Relaxed structures from a DFT study of SiH4 adsorbed on Cu(100), with half a layer of Cl in fourfold hollows (c(2×2))

They can include metastable forms and reference structures, such as a clean host or a free molecule. Learned potentials proposed many of the starting structures, and made any amorphous part.

A slab (Cl8Cu64H4Si), relaxed in r2SCAN+rVV10 with the first 32 atoms held:
77
Lattice="10.07 0 0 0 10.07 0 0 0 24" pbc="T T F"
Cu 1.259 1.259 5
Cu 3.776 1.259 5
Cu 6.294 1.259 5
Cu 8.811 1.259 5
Cu 1.259 3.776 5
Cu 3.776 3.776 5
Cu 6.294 3.776 5
Cu 8.811 3.776 5
Cu 1.259 6.294 5
Cu 3.776 6.294 5
Cu 6.294 6.294 5
Cu 8.811 6.294 5
Cu 1.259 8.811 5
Cu 3.776 8.811 5
Cu 6.294 8.811 5
Cu 8.811 8.811 5
Cu 0 0 6.78
Cu 2.518 0 6.78
Cu 5.035 0 6.78
Cu 7.553 0 6.78
Cu 0 2.518 6.78
Cu 2.518 2.518 6.78
Cu 5.035 2.518 6.78
Cu 7.553 2.518 6.78
Cu 0 5.035 6.78
Cu 2.518 5.035 6.78
Cu 5.035 5.035 6.78
Cu 7.553 5.035 6.78
Cu 0 7.553 6.78
Cu 2.518 7.553 6.78
Cu 5.035 7.553 6.78
Cu 7.553 7.553 6.78
Cu 1.259 1.259 8.583
Cu 3.776 1.259 8.569
Cu 6.294 1.259 8.583
Cu 8.811 1.259 8.569
Cu 1.259 3.776 8.568
Cu 3.776 3.776 8.583
Cu 6.294 3.776 8.569
Cu 8.812 3.776 8.584
Cu 1.259 6.294 8.583
Cu 3.776 6.294 8.568
Cu 6.294 6.294 8.582
Cu 8.812 6.294 8.568
Cu 1.259 8.811 8.568
Cu 3.776 8.812 8.583
Cu 6.294 8.812 8.568
Cu 8.812 8.812 8.583
Cu 0 0 10.366
Cu 2.518 0 10.366
Cu 5.035 0.001 10.365
Cu 7.553 0 10.366
Cu 0 2.518 10.366
Cu 2.517 2.518 10.365
Cu 5.036 2.518 10.367
Cu 7.552 2.518 10.368
Cu 0 5.035 10.366
Cu 2.517 5.036 10.365
Cu 5.035 5.035 10.366
Cu 7.553 5.035 10.366
Cu 0 7.552 10.366
Cu 2.517 7.552 10.366
Cu 5.034 7.554 10.363
Cu 7.554 7.553 10.363
Cl 1.258 1.257 12.018
Cl 6.293 1.252 12.016
Cl 3.769 3.774 12.016
Cl 8.816 3.776 12.018
Cl 1.26 6.293 12.019
Cl 6.296 6.301 12.015
Cl 3.777 8.809 12.018
Cl 8.812 8.81 12.018
H 6.293 3.614 14.073
H 4.89 5.388 14.933
Si 6.124 4.6 15.167
H 7.296 5.507 15.197
H 6.015 3.883 16.46

A slab (Cl8Cu64H4Si), relaxed in r2SCAN+rVV10 with the first 32 atoms held:
77
Lattice="10.07 0 0 0 10.07 0 0 0 24" pbc="T T F"
Cu 1.259 1.259 5
Cu 3.776 1.259 5
Cu 6.294 1.259 5
Cu 8.811 1.259 5
Cu 1.259 3.776 5
Cu 3.776 3.776 5
Cu 6.294 3.776 5
Cu 8.811 3.776 5
Cu 1.259 6.294 5
Cu 3.776 6.294 5
Cu 6.294 6.294 5
Cu 8.811 6.294 5
Cu 1.259 8.811 5
Cu 3.776 8.811 5
Cu 6.294 8.811 5
Cu 8.811 8.811 5
Cu 0 0 6.78
Cu 2.518 0 6.78
Cu 5.035 0 6.78
Cu 7.553 0 6.78
Cu 0 2.518 6.78
Cu 2.518 2.518 6.78
Cu 5.035 2.518 6.78
Cu 7.553 2.518 6.78
Cu 0 5.035 6.78
Cu 2.518 5.035 6.78
Cu 5.035 5.035 6.78
Cu 7.553 5.035 6.78
Cu 0 7.553 6.78
Cu 2.518 7.553 6.78
Cu 5.035 7.553 6.78
Cu 7.553 7.553 6.78
Cu 1.26 1.259 8.583
Cu 3.776 1.259 8.569
Cu 6.293 1.259 8.583
Cu 8.812 1.259 8.568
Cu 1.259 3.777 8.569
Cu 3.777 3.776 8.584
Cu 6.294 3.777 8.569
Cu 8.812 3.777 8.584
Cu 1.259 6.294 8.583
Cu 3.776 6.294 8.569
Cu 6.294 6.294 8.583
Cu 8.812 6.294 8.569
Cu 1.259 8.811 8.569
Cu 3.776 8.811 8.584
Cu 6.294 8.811 8.568
Cu 8.812 8.811 8.583
Cu 0.001 0.001 10.364
Cu 2.518 0 10.367
Cu 5.035 0 10.367
Cu 7.552 0.001 10.364
Cu 0.001 2.518 10.366
Cu 2.518 2.517 10.367
Cu 5.035 2.517 10.367
Cu 7.552 2.518 10.366
Cu 0 5.036 10.368
Cu 2.518 5.035 10.366
Cu 5.035 5.035 10.366
Cu 7.553 5.036 10.368
Cu 0 7.552 10.366
Cu 2.518 7.553 10.367
Cu 5.035 7.553 10.367
Cu 7.553 7.552 10.366
Cl 1.26 1.257 12.02
Cl 6.294 1.257 12.02
Cl 3.777 3.774 12.02
Cl 8.812 3.77 12.017
Cl 1.265 6.293 12.018
Cl 6.288 6.293 12.018
Cl 3.777 8.812 12.02
Cl 8.812 8.817 12.016
H 8.813 6.126 14.048
H 7.599 7.96 15.056
H 10.022 7.963 15.056
Si 8.812 7.114 15.153
H 8.813 6.398 16.451

A slab (Cl8Cu64H4Si), relaxed in r2SCAN+rVV10 with the first 32 atoms held:
77
Lattice="10.07 0 0 0 10.07 0 0 0 24" pbc="T T F"
Cu 1.259 1.259 5
Cu 3.776 1.259 5
Cu 6.294 1.259 5
Cu 8.811 1.259 5
Cu 1.259 3.776 5
Cu 3.776 3.776 5
Cu 6.294 3.776 5
Cu 8.811 3.776 5
Cu 1.259 6.294 5
Cu 3.776 6.294 5
Cu 6.294 6.294 5
Cu 8.811 6.294 5
Cu 1.259 8.811 5
Cu 3.776 8.811 5
Cu 6.294 8.811 5
Cu 8.811 8.811 5
Cu 0 0 6.78
Cu 2.518 0 6.78
Cu 5.035 0 6.78
Cu 7.553 0 6.78
Cu 0 2.518 6.78
Cu 2.518 2.518 6.78
Cu 5.035 2.518 6.78
Cu 7.553 2.518 6.78
Cu 0 5.035 6.78
Cu 2.518 5.035 6.78
Cu 5.035 5.035 6.78
Cu 7.553 5.035 6.78
Cu 0 7.553 6.78
Cu 2.518 7.553 6.78
Cu 5.035 7.553 6.78
Cu 7.553 7.553 6.78
Cu 1.259 1.259 8.584
Cu 3.776 1.259 8.569
Cu 6.294 1.259 8.583
Cu 8.812 1.259 8.569
Cu 1.259 3.776 8.569
Cu 3.776 3.777 8.584
Cu 6.294 3.777 8.568
Cu 8.812 3.777 8.584
Cu 1.259 6.294 8.584
Cu 3.777 6.294 8.569
Cu 6.294 6.294 8.584
Cu 8.811 6.294 8.569
Cu 1.259 8.811 8.569
Cu 3.776 8.811 8.584
Cu 6.294 8.811 8.569
Cu 8.812 8.811 8.584
Cu 0 0 10.368
Cu 2.518 0 10.367
Cu 5.035 -0.001 10.366
Cu 7.553 -0.001 10.365
Cu 0.001 2.517 10.367
Cu 2.518 2.518 10.367
Cu 5.034 2.518 10.364
Cu 7.554 2.518 10.364
Cu 0 5.035 10.367
Cu 2.518 5.035 10.367
Cu 5.036 5.035 10.368
Cu 7.553 5.035 10.367
Cu 0 7.552 10.367
Cu 2.517 7.552 10.366
Cu 5.036 7.553 10.367
Cu 7.552 7.553 10.368
Cl 1.261 1.259 12.02
Cl 6.294 1.261 12.013
Cl 3.778 3.774 12.02
Cl 8.812 3.774 12.019
Cl 1.26 6.291 12.02
Cl 6.294 6.291 12.018
Cl 3.773 8.809 12.017
Cl 8.814 8.812 12.019
H 6.292 8.637 14.28
H 4.835 0.397 14.897
H 7.235 0.629 15.129
Si 6.094 9.759 15.23
H 6.013 9.227 16.612

A slab (Cl8Cu64H4Si), relaxed in rev-vdW-DF2 with the first 32 atoms held:
77
Lattice="10.204 0 0 0 10.204 0 0 0 24.3192" pbc="T T F"
Cu 1.276 1.276 5.066
Cu 3.826 1.276 5.066
Cu 6.378 1.276 5.066
Cu 8.928 1.276 5.066
Cu 1.276 3.826 5.066
Cu 3.826 3.826 5.066
Cu 6.378 3.826 5.066
Cu 8.928 3.826 5.066
Cu 1.276 6.378 5.066
Cu 3.826 6.378 5.066
Cu 6.378 6.378 5.066
Cu 8.928 6.378 5.066
Cu 1.276 8.928 5.066
Cu 3.826 8.928 5.066
Cu 6.378 8.928 5.066
Cu 8.928 8.928 5.066
Cu 0 0 6.87
Cu 2.551 0 6.87
Cu 5.102 0 6.87
Cu 7.653 0 6.87
Cu 0 2.551 6.87
Cu 2.551 2.551 6.87
Cu 5.102 2.551 6.87
Cu 7.653 2.551 6.87
Cu 0 5.102 6.87
Cu 2.551 5.102 6.87
Cu 5.102 5.102 6.87
Cu 7.653 5.102 6.87
Cu 0 7.653 6.87
Cu 2.551 7.653 6.87
Cu 5.102 7.653 6.87
Cu 7.653 7.653 6.87
Cu 1.276 1.276 8.693
Cu 3.827 1.276 8.679
Cu 6.378 1.275 8.693
Cu 8.929 1.276 8.679
Cu 1.276 3.827 8.679
Cu 3.826 3.826 8.693
Cu 6.378 3.826 8.678
Cu 8.929 3.826 8.693
Cu 1.276 6.378 8.693
Cu 3.826 6.378 8.679
Cu 6.378 6.378 8.692
Cu 8.929 6.378 8.679
Cu 1.276 8.929 8.679
Cu 3.827 8.929 8.693
Cu 6.378 8.929 8.68
Cu 8.929 8.929 8.693
Cu 0 0.001 10.493
Cu 2.551 0.001 10.493
Cu 5.103 0 10.495
Cu 7.652 0 10.495
Cu 0 2.552 10.494
Cu 2.551 2.552 10.494
Cu 5.102 2.551 10.493
Cu 7.654 2.551 10.493
Cu 0.001 5.102 10.494
Cu 2.551 5.102 10.494
Cu 5.101 5.101 10.49
Cu 7.655 5.101 10.49
Cu 0.001 7.653 10.493
Cu 2.551 7.653 10.493
Cu 5.102 7.654 10.493
Cu 7.653 7.654 10.493
Cl 1.276 1.278 12.161
Cl 6.378 1.284 12.158
Cl 3.827 3.829 12.161
Cl 8.929 3.829 12.161
Cl 1.276 6.378 12.161
Cl 6.378 6.369 12.154
Cl 3.82 8.929 12.158
Cl 8.936 8.93 12.158
H 6.374 9.156 14.262
H 5.187 7.27 15.236
H 7.622 7.295 15.208
Si 6.397 8.133 15.345
H 6.406 8.815 16.669

A slab (Cl8Cu64H4Si), relaxed in vdW-DF2 with the first 32 atoms held:
77
Lattice="10.6168 0 0 0 10.6168 0 0 0 25.3032" pbc="T T F"
Cu 1.327 1.327 5.271
Cu 3.981 1.327 5.271
Cu 6.636 1.327 5.271
Cu 9.289 1.327 5.271
Cu 1.327 3.981 5.271
Cu 3.981 3.981 5.271
Cu 6.636 3.981 5.271
Cu 9.289 3.981 5.271
Cu 1.327 6.636 5.271
Cu 3.981 6.636 5.271
Cu 6.636 6.636 5.271
Cu 9.289 6.636 5.271
Cu 1.327 9.289 5.271
Cu 3.981 9.289 5.271
Cu 6.636 9.289 5.271
Cu 9.289 9.289 5.271
Cu 0 0 7.148
Cu 2.655 0 7.148
Cu 5.308 0 7.148
Cu 7.963 0 7.148
Cu 0 2.655 7.148
Cu 2.655 2.655 7.148
Cu 5.308 2.655 7.148
Cu 7.963 2.655 7.148
Cu 0 5.308 7.148
Cu 2.655 5.308 7.148
Cu 5.308 5.308 7.148
Cu 7.963 5.308 7.148
Cu 0 7.963 7.148
Cu 2.655 7.963 7.148
Cu 5.308 7.963 7.148
Cu 7.963 7.963 7.148
Cu 1.327 1.325 9.043
Cu 3.981 1.328 9.04
Cu 6.636 1.324 9.042
Cu 9.289 1.329 9.04
Cu 1.326 3.983 9.04
Cu 3.981 3.978 9.042
Cu 6.635 3.982 9.039
Cu 9.29 3.979 9.043
Cu 1.328 6.634 9.043
Cu 3.98 6.637 9.039
Cu 6.636 6.633 9.04
Cu 9.29 6.637 9.04
Cu 1.327 9.291 9.04
Cu 3.982 9.288 9.042
Cu 6.635 9.292 9.04
Cu 9.291 9.288 9.042
Cu 0.004 0.003 10.905
Cu 2.648 0.006 10.903
Cu 5.314 -0.001 10.908
Cu 7.955 0.003 10.905
Cu 2.659 2.657 10.907
Cu 5.3 2.659 10.903
Cu 7.967 2.655 10.906
Cu 10.611 2.659 10.905
Cu 0.004 5.31 10.907
Cu 2.646 5.314 10.905
Cu 5.31 5.309 10.901
Cu 7.959 5.311 10.899
Cu 2.658 7.963 10.907
Cu 5.303 7.968 10.901
Cu 7.966 7.966 10.902
Cu 10.609 7.968 10.905
Cl 6.608 1.407 12.646
Cl 6.624 6.684 12.641
Cl 3.953 9.349 12.648
Cl 9.278 9.364 12.648
Cl 1.315 1.394 12.651
Cl 9.274 4.042 12.65
Cl 3.957 4.058 12.651
Cl 1.299 6.704 12.651
H 6.623 9.623 14.688
H 5.389 7.805 15.688
H 7.807 7.797 15.732
Si 6.599 8.648 15.801
H 6.579 9.376 17.088
